Relaxed structures: Pm-3m HoHg(110) on C2/m AlNbO4(110)

2 cells of HoHg(110) on 1 of AlNbO4(110), with [1-1-1] along [1-10]; the film is strained by +4.3% and −0.8% in the plane and −1.8% along its normal. The learned potential PET-MAD placed the film on the substrate, for up to three pairs of terminations. DFT then relaxed up to 6 Å on each side of the interface, with the rest of the substrate held and the rest of the film rigid, and the same atoms of each slab alone.

The interface (12 Al, 10 Hg, 10 Ho, 12 Nb and 48 O atoms), relaxed in r2SCAN+rVV10:
92
Lattice="6.338 0 0 1.8918 6.1866 0 0 0 46.08" pbc="T T F"
O 3.994 6.161 6.774
O 3.838 2.087 7.129
O 5.892 4.483 7.246
Al 3.798 0.165 7.418
O 5.606 0.463 7.532
Nb 5.616 2.739 7.696
O 1.046 2.178 8.145
Nb 2.882 6.098 8.227
O 2.7 4.307 8.482
Al 2.753 2.523 8.717
O 2.998 0.585 9.015
O 4.809 2.817 9.344
O 0.851 0.338 10.276
O 2.631 2.526 10.622
Al 2.703 0.57 10.873
O 4.781 4.952 11.127
Nb 4.639 3.178 11.263
O 4.465 0.881 11.405
O 6.318 2.6 11.784
Nb 6.158 0.302 11.954
O 1.577 4.705 12.081
Al 1.725 2.892 12.3
O 1.836 0.944 12.52
O 3.573 3.113 12.855
O 6.104 0.693 13.874
O 1.504 2.862 14.209
Al 1.615 0.914 14.429
O 3.654 5.287 14.648
Nb 3.519 3.504 14.775
O 3.36 1.206 14.945
O 5.206 2.94 15.355
Nb 5.046 0.642 15.524
O 6.803 5.045 15.652
Al 6.951 3.232 15.87
O 0.724 1.284 16.091
O 2.461 3.453 16.425
O 4.992 1.033 17.444
O 6.729 3.202 17.779
Al 0.502 1.254 17.999
O 2.542 5.627 18.218
Nb 2.407 3.844 18.346
O 2.247 1.546 18.515
O 4.093 3.28 18.925
Nb 3.934 0.982 19.094
O 5.691 5.386 19.222
Al 5.838 3.572 19.441
O 5.949 1.624 19.661
O 1.349 3.794 19.995
O 3.88 1.373 21.015
O 5.617 3.542 21.349
Al 5.728 1.595 21.569
O 7.768 5.967 21.788
Nb 1.295 4.184 21.916
O 1.119 1.901 22.089
O 2.985 3.611 22.473
Nb 2.804 1.33 22.662
O 4.572 5.727 22.727
Al 4.738 3.935 22.945
O 4.858 1.968 23.249
O 6.581 4.137 23.605
O 2.732 1.659 24.572
O 4.458 3.969 24.811
Al 4.559 1.926 25.088
O 4.693 0.142 25.446
Nb 6.373 4.556 25.533
O 1.781 3.946 25.939
O 6.151 2.291 26.033
Nb 1.686 1.751 26.305
Al 3.499 4.289 26.291
O 3.347 6.073 26.603
O 3.682 2.435 26.68
O 5.167 4.497 27.24
Ho 5.272 2.507 28.28
Ho 4.238 5.932 28.766
Hg 2.03 2.72 29.024
Hg 7.406 5.696 29.219
Hg 5.487 4.04 31.167
Hg 1.126 1.132 31.483
Ho 4.287 1.075 31.471
Ho 2.377 4.201 31.49
Hg 3.198 2.674 33.975
Ho 6.367 2.674 33.975
Ho 4.144 5.767 33.975
Hg 7.313 5.767 33.975
Hg 1.139 1.137 36.597
Ho 4.308 1.126 36.561
Ho 2.085 4.219 36.561
Hg 5.254 4.23 36.597
Hg 3.19 2.682 39.144
Hg 7.305 5.775 39.144
Ho 6.361 2.678 39.152
Ho 4.138 5.772 39.152

The strained slab of Pm-3m HoHg(110) alone (10 Hg and 10 Ho atoms), relaxed in r2SCAN+rVV10:
20
Lattice="6.338 0 0 1.8918 6.1866 0 0 0 24" pbc="T T F"
Ho 6.47 2.721 6.952
Ho 4.247 5.814 6.952
Hg 3.301 2.72 7.06
Hg 7.416 5.815 7.058
Hg 1.245 1.174 9.422
Hg 5.359 4.266 9.421
Ho 4.412 1.173 9.507
Ho 2.19 4.267 9.504
Hg 3.301 2.719 12.007
Ho 6.47 2.719 12.007
Ho 4.247 5.812 12.007
Hg 7.416 5.812 12.007
Hg 1.242 1.182 14.628
Ho 4.411 1.171 14.592
Ho 2.188 4.264 14.592
Hg 5.357 4.275 14.628
Hg 3.293 2.727 17.175
Ho 6.464 2.724 17.183
Ho 4.241 5.817 17.183
Hg 7.408 5.821 17.175
